Relaxed structures from a DFT study of a Si vacancy near the interface of Si3N4 on Si(001)

They can include metastable forms and reference structures, such as a clean host or a free molecule. Learned potentials proposed many of the starting structures, and made any amorphous part.

A periodic cell (H18N72Si162, charge -2), relaxed in r2SCAN:
252
Lattice="11.5491 0 0 0 11.5491 0 0.5542 0.4135 28.1478" pbc="T T T"
H 2.453 7.808 0.011
H 7.317 2.585 0.058
N 6.981 3.553 0.077
Si 6.518 8.981 0.076
N 6.459 10.673 0.1
N 0.01 4.868 0.228
H 0.372 5.8 0.384
N 4.053 0.239 0.593
N 4.14 4.103 0.604
Si 9.684 0.427 0.681
Si 9.996 4.548 0.998
Si 9.703 8.455 0.965
Si 2.384 11.514 1.147
Si 5.684 3.874 1.202
Si 2.883 7.745 1.439
Si 5.573 11.484 1.421
Si 1.06 1.977 1.534
Si 5.262 7.866 1.636
Si 10.151 2.303 2.014
Si 9.881 6.407 2.397
Si 9.691 10.235 2.456
Si 6.022 2.013 2.572
Si 6 5.854 2.579
Si 2.167 9.712 2.632
Si 2.302 5.818 2.731
Si 5.756 9.764 2.949
Si 2.058 3.421 3.05
Si 8.188 2.171 3.675
Si 7.995 6.126 3.808
Si 0.265 6.248 3.836
Si 0.137 10.076 3.841
Si 7.885 9.934 3.944
Si 4.058 2.304 3.966
Si 4.188 6.008 4.108
Si 3.879 9.928 4.232
Si 0.537 4.121 4.939
Si 0.263 0.563 5.106
Si 8.123 4.107 5.079
Si 8.002 0.347 5.232
Si 0.208 8.122 5.205
Si 7.955 7.981 5.256
Si 3.963 0.4 5.391
Si 4.268 4.108 5.44
Si 4.065 7.945 5.428
Si 10.091 4.023 6.381
Si 9.964 0.23 6.558
Si 6.029 0.34 6.584
Si 2.226 4.147 6.611
Si 6.255 4.124 6.61
Si 9.883 7.956 6.606
Si 2.018 0.291 6.666
Si 2.088 7.972 6.654
Si 6.056 7.985 6.652
Si 9.922 2.191 7.883
Si 9.959 5.95 7.851
Si 2.132 2.227 7.982
Si 6.084 2.226 7.986
Si 2.154 6.04 7.985
Si 6.102 6.04 7.972
Si 2.153 9.888 7.998
Si 6.043 9.925 7.959
Si 9.873 9.868 7.974
Si 0.225 2.217 9.343
Si 4.097 2.22 9.289
Si 8.02 2.209 9.304
Si 0.246 5.999 9.333
Si 4.119 6.032 9.286
Si 8.033 6.006 9.285
Si 4.102 9.852 9.312
Si 7.95 9.854 9.341
Si 0.241 9.829 9.361
Si 0.236 0.249 10.638
Si 4.094 0.255 10.602
Si 7.973 0.265 10.626
Si 0.233 4.123 10.738
Si 4.072 4.134 10.672
Si 7.956 4.128 10.699
Si 0.242 7.885 10.739
Si 4.104 7.914 10.698
Si 7.956 7.89 10.707
Si 6.018 0.278 11.931
Si 9.87 0.181 11.986
Si 2.173 0.257 11.96
Si 5.983 4.134 12.034
Si 2.177 4.128 12.089
Si 9.86 4.122 12.088
Si 9.859 7.847 12.102
Si 2.188 7.876 12.107
Si 6.002 7.867 12.089
Si 9.854 2.114 13.277
Si 5.929 2.177 13.315
Si 2.13 9.895 13.322
Si 6.037 9.909 13.27
Si 2.194 2.151 13.353
Si 9.847 9.806 13.362
Si 2.192 5.973 13.594
Si 5.934 5.952 13.555
Si 9.844 5.967 13.586
Si 7.894 2.055 14.531
Si 11.773 2.059 14.597
Si 4.099 10.037 14.568
Si 7.906 9.764 14.681
Si 11.762 9.807 14.709
Si 4.065 2.22 14.794
Si 7.852 5.87 14.921
Si 11.805 5.952 14.977
Si 4.069 5.95 15.11
Si 7.873 11.745 15.918
Si 4.148 8.237 15.978
Si 11.674 11.749 16.015
Si 4.036 0.295 16.12
Si 7.879 3.766 16.086
Si 11.734 3.819 16.102
Si 7.788 7.885 16.149
Si 0.322 7.998 16.236
Si 4.009 3.822 16.576
H 9.638 9.799 17.126
Si 9.707 0.689 17.277
Si 9.806 3.165 17.279
Si 9.765 8.31 17.29
Si 2.379 8.68 17.4
Si 6.045 11.71 17.378
Si 2.01 11.791 17.405
Si 5.922 8.535 17.482
Si 6.169 3.228 17.645
Si 1.812 3.311 17.736
N 6.096 10.145 18.18
N 2.12 10.245 18.26
N 6.276 1.555 18.448
N 1.632 1.641 18.487
N 2.782 7.43 18.554
N 5.655 7.391 18.771
N 9.799 3.99 18.874
N 1.333 4.514 18.948
H 6.405 6.714 18.883
H 11.593 7.173 18.877
H 6.833 10.115 18.896
N 6.637 4.334 18.953
N 4.012 5.091 19.444
Si 4.181 6.824 19.433
N 11.128 9.875 19.429
Si 9.924 11.14 19.389
Si 1.356 7.321 19.533
Si 9.819 8.696 19.596
Si 8.214 4.046 19.668
Si 11.323 4.237 19.764
Si 1.238 10.133 19.785
Si 0.772 1.357 20.048
N 8.741 10.056 20.097
N 10.658 0.851 20.228
Si 6.392 1.671 20.212
Si 5.358 4.29 20.204
Si 2.464 4.879 20.272
H 10.036 1.63 20.414
N 1.627 8.718 20.549
N 7.802 2.599 20.605
N 5.079 2.689 20.691
N 0.483 2.91 20.656
N 1.726 6.316 20.811
H 3.982 10.243 20.842
N 1.574 11.518 20.791
N 9.276 7.732 20.949
H 6.105 8.673 20.967
N 8.368 5.026 21.076
N 4.139 7.14 21.21
N 10.93 5.052 21.268
N 5.953 0.534 21.484
Si 2.56 7.697 21.538
Si 8.323 9.182 21.568
N 5.751 5.075 21.694
H 6.483 5.773 21.655
Si 9.567 6.128 21.671
N 6.597 9.202 21.685
N 3.06 4.345 21.819
N 3.96 10.356 21.857
Si 11.219 3.468 22.046
Si 8.269 3.57 21.991
Si 4.848 1.77 22.146
Si 2.624 11.431 22.217
N 3.134 1.538 22.345
Si 4.25 5.664 22.263
Si 5.669 10.539 22.276
N 9.752 2.752 22.364
H 11.574 8.705 22.525
H 10.9 11.578 22.705
Si 2.47 3.07 22.842
N 11.268 7.898 23.06
N 2.37 7.992 23.127
N 0.785 3.024 23.215
N 8.917 9.485 23.197
N 9.218 6.39 23.385
N 7.959 3.778 23.697
N 2.026 10.749 23.748
N 10.801 11.481 23.715
N 8.165 0.912 23.823
N 5.4 2.006 23.793
Si 9.76 8.033 23.819
Si 9.063 2.377 23.886
N 4.166 5.877 23.966
Si 1.066 7.344 23.953
N 6.003 10.78 23.986
Si 9.152 11.033 24.139
N 1.32 5.715 24.192
H 4.377 7.854 24.325
Si 2.614 9.183 24.311
Si 6.531 0.848 24.421
N 3.051 3.459 24.375
Si 8.345 5.303 24.476
H 0.581 5.229 24.703
N 4.25 8.794 24.691
Si 0.695 11.443 24.677
Si 11.945 2.685 24.836
Si 2.792 5.105 24.833
N 6.992 6.255 24.898
N 10.236 2.482 25.048
Si 4.44 2.752 25.085
Si 5.449 5.571 25.076
N 1.356 8.373 25.324
Si 5.511 9.735 25.298
N 1.241 1.361 25.402
N 10.011 8.327 25.54
N 5.227 4.065 25.831
N 8.713 10.778 25.798
N 11.941 3.977 25.962
N 9.135 4.901 25.972
N 11.735 10.635 26.042
N 6.507 0.986 26.153
Si 10.271 3.686 26.24
Si 11.581 8.96 26.222
N 3.857 1.653 26.274
N 6.918 8.809 26.288
Si 8.745 9.18 26.35
Si 6.704 7.041 26.458
N 4.712 10.547 26.534
N 2.813 5.1 26.579
N 5.128 6.476 26.564
Si 2.225 1.481 26.819
Si 4.986 0.605 27.016
H 3.94 10.046 26.954
Si 7.927 11.906 26.979
Si 4.454 4.988 27.209
Si 1.449 4.328 27.278
H 10.122 3.235 27.615
Si 8.653 5.115 27.67
N 7.788 6.58 27.662
Si 11.944 10.97 27.726
N 9.013 1.271 27.78
N 2.059 11.577 27.791
N 1.764 2.761 27.936
N 11.556 9.182 27.971
H 8.292 7.326 28.125
N 8.801 9.036 28.071

A periodic cell (H18N72Si162, charge -4), relaxed in r2SCAN:
252
Lattice="11.5491 0 0 0 11.5491 0 0.5542 0.4135 28.1478" pbc="T T T"
H 7.323 2.578 0.031
N 6.936 3.528 0.022
N 11.395 5.103 0.037
Si 6.547 8.942 0.09
N 6.543 10.63 0.128
H 0.23 5.995 0.325
N 4.151 0.2 0.614
N 4.126 4.152 0.566
Si 9.771 0.529 0.784
Si 9.887 4.68 0.907
Si 9.71 8.481 0.994
Si 5.657 3.833 1.173
Si 2.56 11.403 1.289
Si 2.821 7.505 1.361
Si 5.659 11.425 1.445
Si 5.225 7.768 1.57
Si 1.111 3.031 1.7
Si 10.21 2.588 2.055
Si 2.08 5.443 2.43
Si 9.802 6.429 2.409
Si 6.065 1.953 2.546
Si 2.206 9.466 2.547
Si 9.699 10.258 2.472
Si 5.948 5.771 2.555
Si 5.759 9.652 2.922
Si 2.033 1.383 3.051
Si 8.196 2.217 3.668
Si 0.194 6.023 3.782
Si 7.914 6.077 3.808
Si 0.187 9.871 3.751
Si 3.987 5.696 3.892
Si 7.887 9.877 3.938
Si 4.143 1.886 3.981
Si 3.881 9.683 4.21
Si 0.577 0.371 4.889
Si 0.149 3.925 4.979
Si 7.999 4.088 5.125
Si 0.191 7.931 5.145
Si 8.062 0.323 5.179
Si 4.054 3.855 5.301
Si 3.982 7.649 5.311
Si 7.915 7.923 5.253
Si 4.156 0.097 5.459
Si 10.081 0.283 6.418
Si 2.015 4.01 6.487
Si 6.055 4.007 6.53
Si 9.918 4.102 6.5
Si 2.159 0.179 6.643
Si 6.166 0.187 6.64
Si 2.056 7.83 6.609
Si 5.974 7.834 6.587
Si 9.863 7.903 6.572
Si 9.906 9.883 7.847
Si 2.096 2.146 7.934
Si 9.888 2.168 7.854
Si 2.09 5.893 7.925
Si 6.011 5.916 7.936
Si 9.847 5.974 7.931
Si 2.143 9.766 7.949
Si 6.048 9.768 7.944
Si 6.043 2.134 7.958
Si 0.197 2.15 9.312
Si 7.989 2.141 9.275
Si 4.058 2.151 9.261
Si 0.206 5.94 9.32
Si 4.045 5.951 9.266
Si 7.926 5.959 9.304
Si 0.226 9.772 9.307
Si 4.09 9.778 9.287
Si 7.986 9.767 9.273
Si 0.21 0.186 10.611
Si 4.056 0.189 10.58
Si 7.932 0.184 10.579
Si 4.045 4.061 10.662
Si 7.925 4.056 10.687
Si 11.759 4.058 10.72
Si 0.222 7.84 10.713
Si 4.066 7.845 10.683
Si 7.922 7.849 10.71
Si 2.142 0.209 11.95
Si 5.989 0.226 11.906
Si 5.964 4.085 12.017
Si 9.833 11.675 11.952
Si 2.151 4.081 12.078
Si 9.837 4.072 12.068
Si 2.157 7.839 12.094
Si 5.973 7.831 12.074
Si 9.84 7.786 12.078
Si 5.9 2.133 13.302
Si 9.826 2.064 13.257
Si 9.822 9.757 13.338
Si 2.11 9.855 13.322
Si 6.003 9.868 13.26
Si 2.169 2.108 13.35
Si 5.9 5.919 13.524
Si 2.164 5.94 13.583
Si 9.83 5.925 13.562
Si 7.87 2.024 14.528
Si 11.743 2.032 14.594
Si 4.077 10.019 14.578
Si 7.884 9.741 14.666
Si 11.738 9.783 14.707
Si 4.041 2.192 14.8
Si 7.826 5.847 14.899
Si 11.777 5.931 14.98
Si 4.049 5.924 15.114
Si 7.854 11.719 15.924
Si 4.126 8.208 15.975
Si 11.655 11.726 16.017
Si 4.012 0.279 16.128
Si 7.859 3.752 16.077
Si 11.73 3.805 16.099
Si 7.772 7.865 16.137
Si 11.855 7.979 16.242
Si 3.983 3.808 16.575
H 9.602 9.797 17.169
Si 9.687 0.689 17.276
Si 9.8 3.153 17.265
Si 9.743 8.303 17.291
Si 2.364 8.69 17.392
Si 6.026 11.697 17.386
Si 1.996 11.782 17.402
Si 5.909 8.522 17.466
Si 6.153 3.214 17.631
Si 1.815 3.299 17.725
N 6.064 10.128 18.192
N 2.117 10.248 18.285
N 6.266 1.54 18.469
N 1.619 1.63 18.499
N 2.777 7.448 18.566
H 6.372 6.651 18.801
N 5.664 7.38 18.767
N 9.807 3.987 18.872
N 6.64 4.328 18.948
H 11.586 7.181 18.905
H 6.81 10.093 18.897
N 1.338 4.511 18.951
Si 4.18 6.838 19.423
N 11.129 9.889 19.447
Si 9.925 11.155 19.386
N 4.017 5.104 19.451
Si 1.356 7.337 19.543
Si 9.819 8.71 19.597
Si 8.223 4.056 19.657
Si 11.329 4.237 19.762
Si 1.241 10.146 19.802
Si 0.773 1.359 20.056
N 8.742 10.074 20.108
N 10.659 0.856 20.244
Si 6.404 1.682 20.22
Si 5.369 4.302 20.197
Si 2.466 4.889 20.268
H 10.039 1.641 20.412
N 7.82 2.611 20.607
N 1.62 8.73 20.569
N 5.103 2.708 20.721
N 0.493 2.915 20.669
N 1.738 6.329 20.821
N 1.58 11.529 20.825
H 4.002 10.262 20.876
N 9.294 7.761 20.973
H 6.133 8.695 21.013
N 8.386 5.043 21.069
N 4.147 7.166 21.204
N 10.944 5.06 21.274
N 5.986 0.566 21.522
Si 2.568 7.717 21.544
H 6.493 5.805 21.628
Si 8.351 9.221 21.59
N 5.768 5.101 21.68
Si 9.583 6.149 21.671
N 6.623 9.229 21.73
N 3.071 4.362 21.819
N 3.985 10.393 21.89
Si 8.292 3.584 21.981
Si 11.241 3.477 22.056
Si 4.88 1.798 22.182
Si 4.263 5.689 22.235
Si 2.645 11.467 22.241
Si 5.698 10.575 22.307
N 3.163 1.568 22.365
N 9.771 2.769 22.375
H 11.595 8.74 22.499
Si 2.491 3.095 22.85
H 11.01 11.572 22.81
N 11.299 7.951 23.063
N 2.395 8.064 23.129
N 0.807 3.021 23.232
N 8.963 9.544 23.219
N 9.25 6.429 23.39
N 7.97 3.808 23.682
N 5.41 2.022 23.85
Si 9.801 8.083 23.83
N 2.082 10.828 23.81
N 10.878 11.523 23.819
N 8.203 0.947 23.867
Si 9.085 2.419 23.9
N 4.173 5.92 23.931
Si 1.095 7.407 23.955
N 6.044 10.822 24.012
N 1.34 5.767 24.135
Si 9.213 11.083 24.19
H 4.418 7.91 24.291
Si 2.651 9.238 24.329
N 3.064 3.501 24.386
Si 8.344 5.341 24.448
Si 6.57 0.881 24.473
H 0.586 5.273 24.612
N 4.289 8.835 24.69
Si 2.805 5.163 24.796
N 6.989 6.301 24.848
Si 0.786 11.531 24.789
Si 11.974 2.731 24.869
Si 5.448 5.624 25.043
N 10.259 2.524 25.062
Si 4.441 2.796 25.126
N 1.392 8.419 25.337
Si 5.544 9.777 25.308
N 10.07 8.396 25.549
N 1.276 1.464 25.559
N 5.226 4.133 25.821
N 11.937 4.07 25.928
N 9.105 4.928 25.945
N 8.79 10.832 25.857
N 11.877 10.692 26.148
N 6.554 1.007 26.211
Si 10.275 3.755 26.227
N 6.954 8.852 26.258
Si 11.643 9.019 26.273
N 3.877 1.759 26.39
Si 6.706 7.095 26.409
Si 8.788 9.219 26.365
N 2.813 5.231 26.533
N 5.129 6.545 26.519
N 4.709 10.605 26.513
Si 5.006 0.647 27.047
Si 2.246 1.678 27.027
H 4.01 10.058 26.999
Si 7.992 11.936 27.056
Si 1.412 4.526 27.223
Si 4.45 5.068 27.18
H 10.14 3.293 27.6
Si 8.579 5.122 27.628
N 7.745 6.595 27.623
Si 11.991 11.048 27.839
N 9.05 1.312 27.898
N 11.587 9.227 28.025
N 2.052 11.797 28.02
N 1.806 3.06 28.056
H 8.305 7.313 28.07
H 3.002 8.153 28.079
N 8.828 8.995 28.07

A periodic cell (H18N72Si162, charge -4), relaxed in r2SCAN:
252
Lattice="11.5491 0 0 0 11.5491 0 0.5542 0.4135 28.1478" pbc="T T T"
N 6.846 3.549 0.017
N 11.385 5.038 0.069
Si 6.582 8.967 0.106
N 6.58 10.654 0.134
H 0.141 5.973 0.31
N 4.022 3.889 0.489
N 4.19 0.23 0.562
Si 9.772 0.55 0.872
Si 9.916 4.556 0.998
Si 9.735 8.49 1.008
Si 2.459 3.346 1.219
Si 5.635 3.784 1.233
Si 2.574 0.043 1.267
Si 2.791 7.729 1.37
Si 5.663 11.447 1.431
Si 5.197 7.837 1.565
Si 10.195 2.522 2.349
Si 2.095 5.631 2.354
Si 9.771 6.407 2.377
Si 5.869 5.804 2.524
Si 9.681 10.252 2.5
Si 6.005 1.927 2.624
Si 2.166 9.679 2.579
Si 1.975 1.727 2.792
Si 5.734 9.692 2.937
Si 8.114 2.2 3.689
Si 0.144 5.965 3.738
Si 7.868 6.051 3.771
Si 0.141 10.002 3.831
Si 3.936 5.752 3.893
Si 4.021 1.893 3.95
Si 7.853 9.878 3.951
Si 3.847 9.739 4.222
Si 11.549 3.767 4.894
Si 0.296 0.522 5.101
Si 7.901 4.075 5.122
Si 0.157 7.931 5.093
Si 7.961 0.31 5.218
Si 7.855 7.9 5.232
Si 3.968 3.864 5.263
Si 3.937 7.694 5.312
Si 4.012 0.142 5.479
Si 1.915 3.938 6.435
Si 9.93 0.204 6.534
Si 5.958 4.012 6.521
Si 9.826 4.057 6.487
Si 9.819 7.866 6.541
Si 6.041 0.196 6.643
Si 1.994 7.821 6.596
Si 5.924 7.837 6.587
Si 2.011 0.16 6.679
Si 9.801 2.146 7.886
Si 2.014 5.85 7.867
Si 5.94 5.913 7.931
Si 9.791 5.94 7.91
Si 5.971 9.766 7.949
Si 9.805 9.803 7.9
Si 2.037 2.128 7.951
Si 5.969 2.141 7.962
Si 2.076 9.741 7.967
Si 3.964 5.933 9.241
Si 3.997 2.146 9.276
Si 7.909 2.141 9.295
Si 11.682 2.141 9.319
Si 7.867 5.944 9.289
Si 11.701 5.918 9.3
Si 7.891 9.735 9.307
Si 11.705 9.743 9.323
Si 4.02 9.754 9.298
Si 4.009 0.174 10.582
Si 7.88 0.173 10.586
Si 11.709 0.172 10.612
Si 11.709 4.05 10.72
Si 3.993 4.061 10.664
Si 7.871 4.058 10.697
Si 4.003 7.822 10.684
Si 7.852 7.816 10.722
Si 11.72 7.812 10.71
Si 5.942 0.211 11.912
Si 2.096 0.198 11.95
Si 5.911 4.082 12.031
Si 9.788 11.667 11.954
Si 2.101 4.077 12.081
Si 9.792 4.067 12.072
Si 2.102 7.828 12.097
Si 5.906 7.813 12.089
Si 9.788 7.77 12.075
Si 2.139 2.1 13.347
Si 5.871 2.121 13.304
Si 9.797 2.056 13.261
Si 9.791 9.745 13.334
Si 2.073 9.846 13.325
Si 5.969 9.854 13.265
Si 2.125 5.935 13.583
Si 5.87 5.905 13.555
Si 9.799 5.916 13.574
Si 7.846 2.018 14.531
Si 11.719 2.025 14.595
Si 4.046 10.015 14.578
Si 7.86 9.733 14.667
Si 11.707 9.776 14.709
Si 4.017 2.188 14.796
Si 7.806 5.842 14.917
Si 11.751 5.926 14.987
Si 4.011 5.921 15.115
Si 7.845 11.709 15.923
Si 4.123 8.208 15.977
Si 11.643 11.72 16.02
Si 4.002 0.28 16.13
Si 7.86 3.746 16.081
Si 11.722 3.795 16.102
Si 7.771 7.865 16.146
Si 11.845 7.977 16.249
Si 3.995 3.799 16.575
H 9.601 9.795 17.187
Si 9.679 0.683 17.282
Si 9.798 3.145 17.275
Si 9.741 8.3 17.306
Si 2.36 8.69 17.395
Si 6.022 11.696 17.385
Si 1.992 11.784 17.4
Si 5.908 8.524 17.465
Si 6.163 3.216 17.634
Si 1.817 3.306 17.727
N 6.057 10.129 18.194
N 2.116 10.251 18.285
N 6.285 1.54 18.465
N 1.624 1.635 18.495
N 2.781 7.451 18.57
H 6.377 6.653 18.797
N 5.67 7.383 18.768
N 9.812 3.994 18.876
H 11.591 7.189 18.922
H 6.801 10.093 18.902
N 6.653 4.331 18.951
N 1.348 4.523 18.952
N 4.027 5.109 19.45
Si 4.188 6.843 19.423
Si 9.931 11.153 19.395
N 11.137 9.888 19.459
Si 1.365 7.344 19.555
Si 9.828 8.708 19.614
Si 8.233 4.063 19.669
Si 11.338 4.245 19.758
Si 1.251 10.151 19.808
Si 0.784 1.364 20.055
N 8.753 10.072 20.125
N 10.671 0.859 20.241
Si 6.424 1.682 20.214
Si 5.379 4.302 20.192
Si 2.479 4.899 20.27
H 10.052 1.645 20.406
N 7.834 2.616 20.618
N 1.637 8.738 20.576
N 5.116 2.705 20.708
N 0.504 2.921 20.662
N 1.753 6.337 20.83
N 1.594 11.537 20.829
H 4.02 10.271 20.877
N 9.307 7.759 20.993
H 6.154 8.691 21.018
N 8.401 5.046 21.087
N 4.163 7.174 21.204
N 10.96 5.068 21.272
N 6.003 0.561 21.508
H 6.527 5.79 21.618
Si 2.585 7.725 21.551
Si 8.367 9.218 21.608
N 5.787 5.101 21.674
Si 9.602 6.149 21.69
N 6.638 9.222 21.742
N 3.097 4.375 21.82
N 4.003 10.399 21.89
Si 11.259 3.488 22.05
Si 8.309 3.586 21.996
Si 4.903 1.796 22.167
Si 4.294 5.702 22.231
Si 2.664 11.473 22.245
Si 5.717 10.575 22.305
N 3.186 1.576 22.371
N 9.794 2.778 22.383
H 11.606 8.764 22.515
Si 2.516 3.107 22.846
H 11.04 11.562 22.808
N 11.318 7.965 23.07
N 2.421 8.077 23.137
N 0.831 3.044 23.221
N 8.981 9.54 23.235
N 9.289 6.418 23.422
N 7.999 3.807 23.705
N 5.462 2.031 23.819
N 2.112 10.834 23.817
N 10.908 11.516 23.817
N 8.24 0.942 23.854
Si 9.117 2.416 23.909
N 4.227 5.941 23.933
Si 9.827 8.084 23.852
Si 1.116 7.431 23.962
N 6.071 10.822 24.009
N 1.367 5.788 24.112
H 4.455 7.919 24.245
Si 9.245 11.08 24.195
Si 2.686 9.246 24.341
N 3.099 3.527 24.378
Si 6.61 0.88 24.461
Si 8.389 5.325 24.49
H 0.616 5.278 24.577
N 4.326 8.822 24.692
Si 2.836 5.198 24.771
Si 0.812 11.539 24.792
Si 11.994 2.744 24.851
N 7.038 6.297 24.891
N 10.288 2.517 25.073
Si 4.48 2.788 25.079
Si 5.496 5.633 25.051
N 1.416 8.443 25.346
Si 5.589 9.761 25.303
N 1.316 1.486 25.52
N 10.105 8.405 25.566
N 5.241 4.13 25.806
N 11.959 4.084 25.907
N 8.823 10.84 25.863
N 9.117 4.885 26.006
N 6.61 1.014 26.196
N 11.897 10.726 26.166
N 3.944 1.71 26.298
Si 10.314 3.731 26.264
N 6.995 8.838 26.266
Si 11.674 9.051 26.296
Si 8.82 9.229 26.377
N 2.822 5.333 26.501
Si 6.773 7.082 26.46
N 4.766 10.581 26.514
N 5.202 6.501 26.593
Si 2.327 1.702 26.944
Si 5.064 0.632 27.012
H 4.097 10.033 27.04
Si 8.043 0.404 27.067
Si 4.441 5.04 27.113
Si 1.425 4.563 27.188
H 10.262 3.256 27.64
Si 8.596 5.09 27.698
N 7.815 6.597 27.678
N 9.095 1.331 27.916
N 2.07 3.157 27.917
Si 12.023 11.103 27.862
N 11.613 9.255 28.043
N 2.085 11.867 27.978
H 7.758 3.001 28.14
H 8.396 7.323 28.087
H 2.993 8.337 28.076
N 8.855 9.015 28.08
